Relaxed point defects in HfO2 (Pnma)

Each is one defect in a periodic cell, named by the atoms that it adds and removes. Nearby atoms may have rearranged, and its site needn't be the most stable one. Unless it was free, the lattice is the bulk crystal's, which may come from another functional.

One Hf vacancy (Hf31O64, charge -3, atomic moments summing to 0.9 μB), relaxed in r2SCAN:
95
Lattice="5.541 -6.6335 6.4679 -5.541 -6.6335 6.4679 5.541 -6.6335 -6.4679" pbc="T T T"
O 5.559 -7.579 -4.192
Hf 4.219 -5.805 -3.976
Hf 4.139 -9.144 -3.916
O 7.496 -9.153 -3.702
O 3.515 -7.469 -2.731
O 5.364 -9.174 -2.14
O 2.697 -9.124 -1.002
O 2.669 -5.805 -1.004
Hf 4.187 -10.704 -0.665
Hf 4.187 -7.446 -0.721
O 0.747 -10.709 -0.577
O 0.747 -0.899 -0.577
O 6.304 -10.782 -0.465
O 0.811 -7.483 -0.482
O 0.812 -4.127 -0.482
O 4.677 -12.438 0.434
O 10.151 -12.438 0.479
O 4.858 -9.05 0.476
O 4.803 -5.805 0.481
Hf 6.855 -12.438 0.743
Hf 1.384 -9.24 0.679
Hf 6.962 -9.106 0.688
Hf 1.4 -5.805 0.692
Hf 1.385 -2.368 0.678
O 8.397 -14.151 1.029
O 8.396 -10.725 1.028
O 2.942 -7.467 1.046
O 2.942 -4.142 1.045
O 3.065 -14.298 1.12
O 3.065 -10.579 1.12
O 5.687 -14.033 2.15
O 5.687 -10.844 2.15
O 5.661 -7.45 2.213
O 0.018 -10.663 2.276
O 0.083 -7.44 2.256
O 0.082 -4.17 2.256
Hf 3.984 -12.438 2.447
Hf 4.113 -15.752 2.478
Hf 4.113 -9.124 2.478
Hf -1.371 -5.805 2.536
Hf 4.156 -5.805 2.524
Hf -1.403 -9.099 2.551
O 7.58 -12.438 2.729
O 2.004 -5.804 2.732
O 7.529 -15.771 2.753
O 1.939 -12.439 2.82
O 1.955 -9.09 2.767
O 7.528 -9.106 2.752
O 3.52 -14.094 3.7
O -2.026 -10.774 3.737
O 3.519 -10.782 3.701
O 3.564 -7.463 3.739
O -2.026 -7.424 3.769
O -2.026 -4.186 3.77
Hf 1.384 -14.091 3.875
Hf 6.919 -14.087 3.9
Hf 1.384 -10.786 3.874
Hf 6.919 -10.789 3.901
Hf 1.41 -7.442 3.973
Hf 1.41 -4.168 3.974
O 5.409 -15.641 4.201
O 5.409 -9.235 4.201
O -0.162 -12.438 4.273
O 5.395 -12.438 4.251
O -0.178 -9.069 4.328
O -0.102 -5.806 4.266
O -2.952 -5.804 5.277
O 2.654 -15.765 5.431
O 2.655 -9.111 5.431
O 2.552 -5.804 5.401
O 2.748 -12.439 5.497
O -2.844 -9.118 5.465
Hf 4.2 -14.098 5.728
Hf -1.353 -10.797 5.746
Hf 4.2 -10.779 5.728
Hf 4.193 -17.441 5.812
Hf -1.353 -7.539 5.801
Hf 4.193 -7.436 5.812
O 0.822 -14.063 5.932
O 0.822 -10.813 5.933
O 0.764 -7.46 6.003
O -0.683 -9.192 6.943
O 4.764 -15.743 6.957
O 4.814 -12.438 6.957
O 4.765 -9.133 6.957
Hf 1.411 -12.438 7.152
Hf 1.421 -9.136 7.157
O 2.921 -14.108 7.498
O 2.922 -10.768 7.498
O 0.121 -10.792 8.68
O 2.004 -12.438 9.177
O -1.977 -10.779 10.206
Hf 1.372 -14.08 10.415
Hf 1.371 -10.797 10.415
O -0.125 -12.438 10.706

One interstitial O atom (Hf32O65, charge -2), loosely relaxed in r2SCAN:
97
Lattice="5.541 -6.6335 6.4679 -5.541 -6.6335 6.4679 5.541 -6.6335 -6.4679" pbc="T T T"
O 5.668 -7.441 -4.292
Hf 4.128 -5.761 -3.965
Hf 4.146 -9.081 -3.867
O 7.475 -9.158 -3.717
O 3.599 -7.386 -2.764
O 5.403 -9.027 -2.141
O 2.259 -8.812 -1.379
O 2.511 -5.655 -1.143
Hf 4.105 -11.129 -0.579
Hf 4.204 -7.712 -0.574
O 0.671 -7.347 -0.476
O 0.694 -4.087 -0.497
O 0.993 -10.798 -0.425
O 6.198 -10.772 -0.444
O 3.441 -9.483 0.343
O 4.738 -5.856 0.416
O 4.884 -12.695 0.477
O 10.304 -12.432 0.456
Hf 7.109 -9.144 0.641
Hf 1.398 -8.98 0.561
Hf 6.949 -12.468 0.659
Hf 1.362 -5.729 0.672
Hf 1.354 -2.498 0.694
Hf 1.36 -12.546 0.761
O 8.417 -14.038 0.964
O 8.469 -10.799 1
O 5.285 -8.654 0.982
O 2.799 -7.252 0.957
O 2.882 -4.153 1.006
O 2.909 -14.266 1.062
O 3.006 -11.473 1.155
O 5.63 -14.202 2.25
O 5.582 -10.92 2.219
O 0.105 -10.798 2.184
O 0.131 -7.52 2.178
O 0.062 -4.103 2.295
Hf 4.101 -15.771 2.482
Hf 4.127 -12.535 2.523
Hf 4.15 -9.223 2.538
Hf -1.374 -9.13 2.463
Hf 4.134 -5.766 2.496
O 2.028 -9.168 2.635
Hf -1.364 -5.765 2.589
O 7.57 -15.709 2.664
O 7.524 -12.422 2.69
O 7.496 -9.095 2.708
O 1.921 -5.784 2.75
O 1.931 -12.522 2.851
O -2.033 -10.738 3.65
O 3.519 -14.151 3.749
O 3.518 -10.831 3.732
O -1.962 -7.516 3.662
O 3.557 -7.458 3.673
Hf 6.929 -17.269 3.929
Hf 1.377 -14.132 3.941
Hf 6.946 -14.019 3.939
Hf 1.372 -10.81 3.896
Hf 6.915 -10.765 3.932
Hf 1.416 -7.492 3.858
O -1.988 -4.089 3.886
Hf 1.399 -4.155 3.996
O -0.168 -12.301 4.24
O -0.117 -9.144 4.227
O 5.445 -9.076 4.181
O 5.338 -15.857 4.277
O 5.382 -12.459 4.293
O -0.13 -5.864 4.287
O 2.645 -15.859 5.346
O -2.905 -9.169 5.41
O 2.696 -9.139 5.408
O -2.846 -6.067 5.442
O 2.614 -5.731 5.381
O 2.729 -12.436 5.51
Hf 4.261 -17.432 5.661
Hf -1.367 -10.887 5.673
Hf -1.332 -7.631 5.704
Hf 4.16 -14.039 5.76
Hf 4.109 -10.792 5.785
Hf 4.165 -7.461 5.75
O 0.872 -14.026 5.913
O 0.847 -7.542 5.899
O 0.805 -10.814 5.955
O -4.798 -7.499 5.952
O 4.773 -15.777 6.88
O -0.753 -9.204 6.905
O 4.756 -12.388 7.043
O 4.727 -9.099 6.995
Hf 1.383 -9.157 7.137
Hf 1.34 -12.429 7.243
O 2.928 -14.137 7.496
O 2.856 -10.764 7.496
O 0.146 -10.761 8.625
O 0.254 -13.565 8.839
O 2.133 -12.326 9.287
O -2.036 -10.782 10.113
Hf 1.468 -14.025 10.407
O -0.184 -12.232 10.846

One interstitial O atom (Hf32O65, charge -1, atomic moments summing to 0.9 μB), loosely relaxed in r2SCAN:
97
Lattice="5.541 -6.6335 6.4679 -5.541 -6.6335 6.4679 5.541 -6.6335 -6.4679" pbc="T T T"
O 5.664 -7.447 -4.303
Hf 4.115 -5.78 -3.976
Hf 4.156 -9.086 -3.882
O 7.495 -9.156 -3.718
O 3.571 -7.401 -2.779
O 5.418 -9.026 -2.182
O 2.269 -8.85 -1.367
O 2.566 -5.732 -1.113
Hf 4.117 -11.113 -0.615
Hf 4.165 -7.571 -0.64
O 0.664 -7.355 -0.494
O 0.711 -4.107 -0.512
O 0.991 -10.814 -0.45
O 6.185 -10.71 -0.416
O 3.676 -9.407 0.3
O 10.298 -12.437 0.435
O 4.744 -5.827 0.437
O 4.88 -12.663 0.479
Hf 1.426 -8.987 0.519
Hf 6.95 -12.463 0.643
Hf 7.072 -9.134 0.68
Hf 1.349 -5.744 0.679
Hf 1.352 -2.504 0.705
Hf 1.354 -12.531 0.767
O 8.419 -14.031 0.95
O 2.768 -7.268 0.946
O 8.472 -10.77 1.012
O 2.876 -4.155 1
O 2.924 -14.233 1.076
O 2.994 -11.363 1.156
O 5.252 -8.399 1.24
O 5.623 -14.207 2.237
O 0.075 -10.864 2.197
O 5.56 -10.864 2.207
O 0.121 -7.484 2.196
O 0.081 -4.109 2.266
Hf 4.111 -15.771 2.485
Hf 4.114 -12.547 2.507
Hf -1.384 -9.144 2.46
Hf 4.11 -5.764 2.494
Hf 4.064 -9.311 2.578
O 1.982 -9.195 2.617
Hf -1.34 -5.773 2.595
O 7.568 -15.715 2.655
O 7.503 -12.424 2.676
O 7.49 -9.094 2.739
O 1.932 -12.534 2.833
O 1.931 -5.778 2.753
O 3.552 -7.472 3.631
O -2.047 -10.758 3.664
O -1.94 -7.517 3.682
O 3.525 -14.153 3.751
O 3.477 -10.886 3.777
Hf 1.375 -14.14 3.948
Hf 6.932 -14.04 3.926
Hf 1.331 -10.836 3.89
Hf 6.895 -10.776 3.914
Hf 1.412 -7.495 3.852
O -1.984 -4.091 3.86
Hf 1.405 -4.14 3.999
O -0.124 -9.168 4.22
O 5.409 -9.071 4.194
O 5.345 -15.859 4.274
O -0.179 -12.371 4.268
O 5.397 -12.447 4.255
O -0.117 -5.815 4.301
O 2.654 -15.853 5.38
O -2.908 -9.142 5.419
O 2.696 -9.117 5.393
O -2.848 -6.064 5.449
O 2.6 -5.706 5.375
O 2.702 -12.497 5.527
Hf 4.26 -17.432 5.671
Hf -1.381 -10.866 5.683
Hf -1.332 -7.62 5.73
Hf 4.181 -7.478 5.722
Hf 4.149 -14.077 5.768
Hf 4.112 -10.808 5.791
O 0.831 -14.086 5.943
O 0.8 -10.81 5.941
O 0.834 -7.531 5.889
O -4.788 -7.502 5.971
O 4.827 -15.796 6.897
O -0.752 -9.205 6.908
O 4.738 -12.402 7.033
O 4.73 -9.113 6.978
Hf 1.385 -9.144 7.125
Hf 1.364 -12.409 7.222
O 2.944 -14.201 7.511
O 2.844 -10.759 7.475
O 0.151 -10.776 8.627
O 0.347 -13.544 8.791
O 2.147 -12.339 9.284
O -2.02 -10.785 10.117
Hf 1.394 -10.65 10.373
Hf 1.512 -14.042 10.459
O -0.175 -12.304 10.808

One interstitial Hf atom (Hf33O64, charge +4), loosely relaxed in r2SCAN:
97
Lattice="5.541 -6.6335 6.4679 -5.541 -6.6335 6.4679 5.541 -6.6335 -6.4679" pbc="T T T"
O 5.731 -7.468 -4.343
Hf 4.089 -9.121 -3.988
Hf 4.093 -5.811 -3.99
O 7.579 -9.091 -3.667
O 3.505 -7.467 -2.767
O 5.398 -9.085 -2.218
O 2.719 -9.314 -1.154
O 2.718 -5.622 -1.168
Hf 4.287 -10.851 -0.808
Hf 4.292 -7.472 -0.782
O 0.662 -10.989 -0.572
O 0.93 -7.475 -0.603
O 0.664 -3.95 -0.573
O 6.442 -10.755 -0.514
O 10.216 -12.509 0.442
Hf 1.62 -9.656 0.396
O 4.788 -9.144 0.409
O 4.777 -5.79 0.405
Hf 1.629 -5.286 0.385
O 4.776 -12.427 0.522
Hf 6.874 -12.444 0.704
Hf 6.954 -9.127 0.669
Hf 1.283 -12.569 0.79
O -0.447 -8.924 0.784
O -0.446 -6.008 0.771
Hf 1.283 -2.372 0.789
O 2.948 -7.468 0.921
O 8.355 -14.108 1.044
O 8.506 -10.759 1.02
O 2.823 -14.11 1.057
O 2.966 -10.853 1.114
O 2.949 -4.064 1.102
Hf 0.908 -7.467 1.452
O 0.197 -11.036 2.086
O 5.604 -7.462 2.122
O 0.176 -3.91 2.099
O 5.597 -14.1 2.245
O 5.616 -10.754 2.21
Hf 4.146 -9.104 2.457
Hf 4.142 -5.84 2.458
Hf 4.138 -15.794 2.561
Hf 4.145 -12.41 2.564
Hf -1.535 -9.105 2.621
O 1.809 -9.004 2.575
O 1.809 -5.931 2.571
Hf -1.529 -5.812 2.618
O 7.462 -15.78 2.722
O 7.469 -12.422 2.718
O 7.462 -9.112 2.715
O 2.048 -12.483 2.798
O -0.196 -7.463 2.978
O -2.027 -10.792 3.617
O 3.499 -7.472 3.647
O -2.035 -4.137 3.626
O 3.583 -14.104 3.745
O 3.43 -10.682 3.714
O 3.423 -4.259 3.704
Hf 6.917 -14.097 3.829
Hf 1.315 -10.797 3.816
Hf 1.307 -4.143 3.818
Hf 1.439 -14.101 3.907
Hf 6.914 -10.741 3.873
O -2.216 -7.463 3.863
O -0.138 -12.476 4.244
O 5.345 -9.06 4.207
O 5.362 -15.873 4.34
O 5.373 -12.341 4.339
O -0.193 -9.39 4.306
Hf 1.506 -7.472 4.272
O -0.204 -5.543 4.311
O 2.567 -8.993 5.401
O 2.57 -5.947 5.401
O -2.875 -9.217 5.498
O -2.874 -5.72 5.516
O 2.854 -15.73 5.555
O 2.856 -12.483 5.56
Hf 4.091 -17.482 5.69
Hf -1.25 -10.718 5.651
Hf 4.094 -10.739 5.702
Hf 4.177 -7.474 5.727
Hf 4.2 -14.109 5.754
Hf -1.538 -7.467 5.845
O 0.874 -14.1 5.95
O -4.762 -7.47 5.943
O 0.902 -10.819 5.954
O 0.627 -7.469 6.039
O 4.676 -9.069 6.911
O -0.764 -9.147 6.986
Hf 1.406 -12.446 7.142
Hf 1.333 -9.129 7.172
O 2.964 -10.816 7.495
O 2.998 -14.106 7.58
O 0.069 -10.822 8.675
O 1.923 -12.454 9.186
Hf 1.366 -10.825 10.342
Hf 1.254 -14.101 10.357
O -0.204 -12.509 10.68

One interstitial Hf atom (Hf33O64, charge +3, atomic moments summing to 1 μB), loosely relaxed in r2SCAN:
97
Lattice="5.541 -6.6335 6.4679 -5.541 -6.6335 6.4679 5.541 -6.6335 -6.4679" pbc="T T T"
O 5.729 -7.469 -4.35
Hf 4.095 -9.124 -3.996
Hf 4.097 -5.811 -3.998
O 7.582 -9.097 -3.684
O 3.516 -7.468 -2.792
O 5.408 -9.084 -2.224
O 2.76 -9.26 -1.163
O 2.757 -5.673 -1.174
Hf 4.281 -10.832 -0.802
Hf 4.287 -7.47 -0.792
O 0.67 -10.945 -0.567
O 0.875 -7.469 -0.647
O 0.672 -3.994 -0.565
O 6.445 -10.751 -0.513
O 10.232 -12.503 0.431
Hf 1.655 -9.574 0.397
O 4.807 -9.133 0.406
O 4.805 -5.801 0.403
Hf 1.659 -5.369 0.39
O 4.781 -12.424 0.52
Hf 6.881 -12.439 0.701
Hf 6.955 -9.124 0.672
Hf 1.293 -12.538 0.768
O -0.488 -8.939 0.776
O -0.487 -5.998 0.772
Hf 1.293 -2.403 0.767
O 2.954 -7.46 0.932
O 2.824 -14.106 1.048
O 8.368 -14.104 1.041
O 8.502 -10.774 1.018
O 2.996 -10.821 1.131
O 2.988 -4.113 1.125
Hf 0.828 -7.469 1.486
O 0.179 -11.03 2.101
O 5.602 -7.466 2.119
O 0.167 -3.912 2.109
O 5.601 -14.103 2.237
O 5.618 -10.744 2.204
Hf 4.132 -9.106 2.444
Hf 4.13 -5.834 2.442
Hf 4.141 -15.803 2.554
Hf 4.143 -12.402 2.555
Hf -1.534 -9.114 2.638
O 1.8 -8.999 2.605
O 1.799 -5.938 2.606
Hf -1.531 -5.813 2.636
O 7.464 -15.781 2.716
O 7.465 -12.423 2.714
O 7.462 -9.12 2.72
O 2.046 -12.476 2.783
O -0.25 -7.466 3.049
O -2.038 -10.805 3.623
O 3.516 -7.47 3.647
O -2.043 -4.129 3.63
O 3.579 -14.103 3.739
O 3.429 -10.68 3.719
O 3.426 -4.259 3.715
Hf 6.921 -14.101 3.826
Hf 1.314 -10.793 3.815
Hf 1.31 -4.146 3.816
Hf 1.434 -14.103 3.89
Hf 6.905 -10.749 3.882
O -2.258 -7.466 3.895
O -0.131 -12.483 4.241
O 5.344 -9.072 4.214
O 5.357 -15.886 4.307
O 5.36 -12.321 4.306
O -0.209 -9.419 4.324
Hf 1.519 -7.471 4.26
O -0.215 -5.517 4.327
O 2.571 -8.983 5.404
O 2.572 -5.957 5.403
O -2.87 -9.247 5.52
O -2.869 -5.693 5.528
O 2.855 -15.73 5.553
O 2.855 -12.478 5.554
Hf 4.113 -17.463 5.697
Hf -1.258 -10.737 5.661
Hf 4.114 -10.749 5.701
Hf 4.184 -7.471 5.722
Hf 4.191 -14.104 5.754
Hf -1.536 -7.467 5.849
O 0.884 -14.102 5.937
O -4.748 -7.47 5.939
O 0.906 -10.82 5.954
O 0.627 -7.469 6.032
O 4.691 -9.072 6.9
O -0.761 -9.148 6.985
Hf 1.412 -12.447 7.141
Hf 1.338 -9.131 7.169
O 2.962 -10.801 7.489
O 2.971 -14.104 7.585
O 0.075 -10.827 8.67
O 1.922 -12.449 9.189
Hf 1.228 -14.102 10.346
Hf 1.361 -10.82 10.349
O -0.199 -12.499 10.682

O in place of one Hf atom (Hf31O65, charge -2), loosely relaxed in r2SCAN:
96
Lattice="5.541 -6.6335 6.4679 -5.541 -6.6335 6.4679 5.541 -6.6335 -6.4679" pbc="T T T"
O 5.572 -7.585 -4.211
Hf 4.204 -5.818 -3.984
Hf 4.148 -9.144 -3.917
O 7.492 -9.164 -3.693
O 3.523 -7.469 -2.743
O 5.353 -9.166 -2.13
O 2.665 -9.059 -0.995
O 2.662 -5.806 -1.016
Hf 4.205 -7.439 -0.736
Hf 4.174 -10.657 -0.643
O 0.725 -0.988 -0.638
O 0.828 -10.783 -0.46
O 6.275 -10.787 -0.461
O 0.794 -7.455 -0.463
O 0.805 -4.126 -0.47
O 1.454 -12.036 -0.018
O 4.613 -12.439 0.433
O 10.149 -12.421 0.466
O 4.872 -9.021 0.487
O 4.809 -5.817 0.468
Hf 6.965 -9.117 0.681
Hf 1.398 -5.771 0.7
Hf 1.378 -2.384 0.676
Hf 6.828 -12.425 0.767
Hf 1.416 -9.097 0.791
O 8.394 -14.124 1.034
O 8.376 -10.749 1.024
O 3.056 -14.34 1.118
O 3.063 -10.453 1.137
O 2.927 -7.444 1.058
O 2.955 -4.177 1.064
O 5.69 -10.902 2.143
O 5.66 -14.055 2.205
O 5.648 -7.439 2.218
O 0.047 -10.645 2.285
O 0.086 -7.493 2.253
O 0.084 -4.17 2.258
Hf 4.106 -15.773 2.479
Hf 4.026 -12.464 2.496
Hf 4.125 -9.123 2.497
Hf 4.141 -5.806 2.516
Hf -1.396 -9.102 2.561
Hf -1.369 -5.811 2.56
O 7.532 -15.761 2.736
O 7.573 -12.458 2.75
O 7.529 -9.122 2.746
O 1.988 -5.821 2.741
O 1.975 -12.457 2.832
O 1.977 -9.058 2.82
O 3.549 -14.14 3.738
O -2.01 -10.788 3.717
O 3.52 -10.789 3.712
O -2.072 -7.397 3.832
O 3.591 -7.445 3.765
O -2.023 -4.177 3.767
Hf 1.388 -14.101 3.862
Hf 6.944 -14.104 3.94
Hf 1.394 -10.798 3.865
Hf 6.93 -10.808 3.914
Hf 1.415 -7.43 4.011
Hf 1.39 -4.18 3.974
O 5.425 -9.281 4.164
O 5.458 -15.795 4.273
O -0.159 -12.459 4.26
O 5.398 -12.443 4.277
O -0.197 -9.047 4.35
O -0.101 -5.826 4.258
O 2.658 -15.81 5.441
O 2.655 -9.087 5.435
O 2.528 -5.779 5.401
O -3.112 -5.598 5.39
O 2.769 -12.452 5.509
O -2.824 -9.186 5.481
Hf -1.35 -10.804 5.738
Hf 4.201 -10.789 5.738
Hf 4.119 -17.452 5.784
Hf 4.2 -14.099 5.771
Hf -1.34 -7.585 5.828
Hf 4.183 -7.442 5.838
O 0.853 -14.068 5.926
O 0.83 -10.818 5.91
O 0.756 -7.449 6.036
O 4.797 -15.79 6.93
O 4.808 -12.435 6.988
O -0.67 -9.21 6.953
O 4.745 -9.146 6.965
Hf 1.414 -12.434 7.135
Hf 1.431 -9.14 7.147
O 2.941 -14.145 7.517
O 2.899 -10.769 7.49
O 0.129 -10.804 8.641
O 2.009 -12.445 9.165
O -2 -10.789 10.186
Hf 1.371 -10.792 10.32
Hf 1.334 -14.109 10.376
O -0.112 -12.376 10.711

O in place of one Hf atom (Hf31O65, charge -4), loosely relaxed in r2SCAN:
96
Lattice="5.541 -6.6335 6.4679 -5.541 -6.6335 6.4679 5.541 -6.6335 -6.4679" pbc="T T T"
O 5.579 -7.752 -4.14
Hf 4.531 -5.808 -4.015
Hf 4.105 -9.155 -3.93
O 7.529 -9.175 -3.683
O 3.566 -7.464 -2.708
O 5.39 -9.244 -2.135
O 2.685 -9.189 -1.007
O 2.679 -5.808 -0.98
Hf 4.151 -10.798 -0.706
Hf 4.145 -7.489 -0.673
O 0.688 -10.672 -0.593
O 0.69 -0.938 -0.591
O 6.321 -10.791 -0.461
O 0.839 -7.481 -0.475
O 0.839 -4.13 -0.477
O 4.765 -12.438 0.447
O 10.062 -12.441 0.422
O 4.839 -9.088 0.49
O 4.779 -5.807 0.508
Hf 6.911 -12.439 0.748
Hf 1.371 -9.266 0.704
Hf 6.925 -9.109 0.701
Hf 1.373 -5.805 0.723
Hf 1.368 -2.345 0.706
O 8.392 -14.24 0.999
O 8.391 -10.643 0.997
O 2.927 -7.514 1.049
O 2.925 -4.103 1.049
O 3.085 -10.606 1.147
O 3.086 -14.269 1.151
O 1.027 -12.444 1.567
O 5.701 -14.013 2.16
O 5.702 -10.865 2.16
O 5.673 -7.475 2.239
O 0.126 -7.389 2.214
O 0.128 -4.222 2.213
O 0.039 -10.499 2.329
Hf 4.044 -12.438 2.383
Hf 4.112 -15.722 2.486
Hf 4.11 -9.154 2.482
Hf -1.432 -9.094 2.542
Hf -1.378 -5.807 2.522
Hf 4.194 -5.805 2.562
O 1.917 -12.434 2.746
O 7.615 -12.44 2.718
O 2.057 -5.806 2.731
O 7.499 -15.764 2.783
O 1.986 -9.07 2.784
O 7.503 -9.118 2.781
O 3.488 -14.026 3.681
O 3.491 -10.849 3.681
O -1.996 -7.46 3.691
O -1.996 -4.154 3.689
O -1.975 -10.782 3.764
O 3.582 -7.473 3.761
Hf 6.948 -14.063 3.896
Hf 6.948 -10.818 3.895
Hf 1.403 -14.179 3.975
Hf 1.402 -10.697 3.976
Hf 1.402 -7.423 3.974
Hf 1.403 -4.188 3.974
O 5.346 -15.544 4.226
O 0.008 -12.444 4.233
O 5.352 -9.327 4.222
O 5.406 -12.438 4.259
O -0.148 -9.006 4.332
O -0.092 -5.806 4.251
O -2.772 -5.804 5.323
O 2.605 -15.682 5.389
O 2.673 -12.438 5.449
O 2.603 -9.199 5.389
O 2.536 -5.807 5.374
O -2.856 -9.055 5.464
Hf 4.226 -14.092 5.691
Hf 4.225 -10.789 5.69
Hf 4.178 -17.404 5.8
Hf -1.398 -10.757 5.798
Hf 4.179 -7.476 5.798
Hf -1.393 -7.444 5.764
O 0.758 -14.075 5.967
O 0.754 -10.805 5.969
O 0.778 -7.455 6.008
O 4.743 -15.706 6.946
O 4.786 -12.44 6.917
O 4.743 -9.174 6.942
O -0.704 -9.157 6.96
Hf 1.404 -12.44 7.159
Hf 1.383 -9.138 7.17
O 2.889 -14.088 7.477
O 2.889 -10.789 7.478
O 0.131 -10.772 8.71
O 2.006 -12.442 9.183
O -1.957 -10.773 10.23
Hf 1.425 -14.06 10.456
Hf 1.428 -10.827 10.457
O -0.072 -12.442 10.696

O in place of one Hf atom (Hf31O65, charge -6), loosely relaxed in r2SCAN:
96
Lattice="5.541 -6.6335 6.4679 -5.541 -6.6335 6.4679 5.541 -6.6335 -6.4679" pbc="T T T"
O 5.503 -7.579 -4.064
Hf 4.107 -9.153 -3.949
Hf 4.266 -5.814 -3.838
O 7.52 -9.193 -3.722
O 3.492 -7.555 -2.547
O 5.435 -9.314 -2.198
O 2.499 -9.624 -0.994
O 2.721 -5.719 -0.915
Hf 4.244 -10.764 -0.8
Hf 4.224 -7.245 -0.598
O 0.685 -0.948 -0.555
O 0.935 -7.454 -0.499
O 0.868 -4.12 -0.471
O 6.355 -10.787 -0.443
O 4.806 -8.991 0.313
O 4.688 -12.455 0.438
O 10 -12.427 0.567
Hf 1.335 -10.086 0.715
Hf 1.411 -5.859 0.729
Hf 1.382 -2.436 0.667
Hf 6.78 -12.451 0.791
Hf 6.871 -9.078 0.801
O 1.6 -11.977 0.987
O 3.004 -14.292 1.096
O 8.441 -14.294 1.068
O 8.38 -10.543 1.108
O 3.118 -7.254 1.148
O 2.962 -4.107 1.061
O 3.362 -10.506 1.161
O 5.864 -14.156 2.033
Hf 3.181 -12.399 2.016
O 5.86 -10.654 2.052
O 5.701 -7.637 2.194
O 0.175 -4.23 2.186
O 0.134 -7.319 2.259
O -0.056 -10.69 2.389
Hf 4.138 -15.672 2.486
Hf -1.442 -9.097 2.472
Hf 4.152 -9.134 2.465
Hf -1.326 -5.817 2.487
Hf 4.181 -5.811 2.539
O 7.651 -12.455 2.704
O 1.929 -9.123 2.691
O 7.558 -15.801 2.845
O 2.057 -5.801 2.788
O 1.564 -12.477 3.284
O 3.44 -13.977 3.594
O 3.437 -10.881 3.607
O -1.929 -4.19 3.636
O -1.924 -7.464 3.661
O -2.081 -10.718 3.75
O 3.553 -7.497 3.779
Hf 6.887 -14.057 3.911
Hf 6.902 -10.793 3.872
Hf 1.422 -7.459 3.924
Hf 1.4 -14.296 3.993
Hf 1.365 -10.657 4.044
Hf 1.416 -4.209 3.955
O 5.293 -15.354 4.218
O 5.32 -9.38 4.244
O 5.543 -12.395 4.284
O -0.156 -9.05 4.316
O -0.082 -5.772 4.289
O -0.432 -12.318 4.551
O -2.813 -5.881 5.191
O 2.606 -15.7 5.395
O 2.647 -9.177 5.41
O -2.857 -9.023 5.445
O 2.549 -5.786 5.448
O 5.901 -17.432 5.584
O 2.853 -12.407 5.552
Hf 4.253 -10.797 5.643
Hf 4.324 -14.088 5.672
Hf -1.36 -7.46 5.701
Hf -1.374 -10.748 5.758
Hf 3.963 -17.41 5.859
Hf 4.192 -7.452 5.857
O 0.836 -14.014 5.957
O 0.837 -10.75 6.021
O 0.798 -7.45 5.969
O 4.855 -12.442 6.919
O -0.726 -9.131 6.923
O 4.837 -15.766 6.96
O 4.787 -9.171 6.969
Hf 1.541 -12.407 7.121
O -0.596 -12.329 7.079
Hf 1.372 -9.1 7.261
O 2.977 -14.137 7.483
O 2.95 -10.756 7.515
O 0.132 -10.63 8.785
O 2.023 -12.473 9.117
O 2.006 -15.667 9.304
O -1.946 -10.768 10.241
Hf 1.489 -10.89 10.428
Hf 1.479 -14.05 10.494
O -0.043 -12.622 10.567

O in place of one Hf atom (Hf31O65, charge -1, atomic moments summing to 0.9 μB), loosely relaxed in r2SCAN:
96
Lattice="5.541 -6.6335 6.4679 -5.541 -6.6335 6.4679 5.541 -6.6335 -6.4679" pbc="T T T"
O 5.584 -7.585 -4.211
Hf 4.205 -5.814 -3.984
Hf 4.148 -9.14 -3.918
O 7.502 -9.164 -3.683
O 3.524 -7.466 -2.742
O 5.35 -9.167 -2.129
O 2.638 -9.084 -1.005
O 2.656 -5.801 -1.019
Hf 4.204 -7.439 -0.738
Hf 4.182 -10.655 -0.647
O 0.71 -0.932 -0.639
O 6.278 -10.791 -0.454
O 0.79 -7.461 -0.465
O 0.802 -4.131 -0.458
O 0.845 -10.873 -0.449
O 1.478 -12.117 -0.032
O 4.623 -12.433 0.452
O 10.146 -12.437 0.458
O 4.862 -9.026 0.479
O 4.802 -5.814 0.465
Hf 6.962 -9.119 0.682
Hf 1.393 -5.785 0.696
Hf 1.394 -2.424 0.731
Hf 6.831 -12.427 0.766
Hf 1.414 -9.109 0.788
O 8.38 -14.121 1.038
O 8.379 -10.753 1.026
O 3.036 -14.343 1.106
O 3.052 -10.47 1.128
O 2.925 -7.457 1.05
O 2.946 -4.164 1.063
O 5.652 -14.06 2.216
O 5.672 -10.846 2.183
O 0.087 -7.501 2.243
O 5.651 -7.451 2.2
O 0.05 -10.648 2.283
O 0.09 -4.151 2.251
Hf 4.115 -15.77 2.488
Hf 4.041 -12.454 2.519
Hf 4.116 -9.12 2.488
Hf 4.135 -5.802 2.508
Hf -1.395 -9.106 2.553
Hf -1.36 -5.806 2.555
O 7.532 -15.754 2.734
O 1.983 -5.819 2.734
O 1.993 -12.448 2.837
O 7.565 -12.449 2.752
O 1.976 -9.062 2.815
O 7.525 -9.123 2.754
O 3.557 -14.142 3.745
O -2.007 -10.786 3.722
O 3.538 -10.766 3.727
O 3.582 -7.439 3.749
O -2.067 -7.392 3.822
O -2.023 -4.183 3.767
Hf 1.396 -14.092 3.869
Hf 6.946 -14.1 3.943
Hf 1.395 -10.797 3.867
Hf 6.949 -10.807 3.937
Hf 1.402 -7.431 4.001
Hf 1.39 -4.18 3.976
O 5.427 -9.215 4.248
O 5.464 -15.825 4.287
O -0.152 -12.458 4.256
O 5.405 -12.435 4.283
O -0.204 -9.043 4.347
O -0.1 -5.821 4.253
O 2.654 -15.817 5.439
O 2.643 -9.073 5.434
O 2.529 -5.788 5.402
O -3.084 -5.641 5.396
O 2.766 -12.451 5.509
O -2.859 -9.177 5.481
Hf -1.351 -10.799 5.74
Hf 4.111 -17.454 5.782
Hf 4.198 -14.105 5.777
Hf 4.201 -10.788 5.751
Hf -1.341 -7.581 5.829
Hf 4.117 -7.442 5.827
O 0.849 -14.069 5.929
O 0.827 -10.812 5.911
O 0.749 -7.444 6.035
O 4.813 -15.812 6.917
O 4.805 -12.438 6.99
O -0.683 -9.204 6.951
O 4.765 -9.119 6.951
Hf 1.413 -12.429 7.117
Hf 1.418 -9.135 7.149
O 2.946 -14.164 7.517
O 2.911 -10.745 7.488
O 0.133 -10.795 8.629
O 2.018 -12.435 9.143
O -1.999 -10.798 10.184
Hf 1.357 -14.081 10.314
Hf 1.374 -10.777 10.305
O -0.091 -12.381 10.686
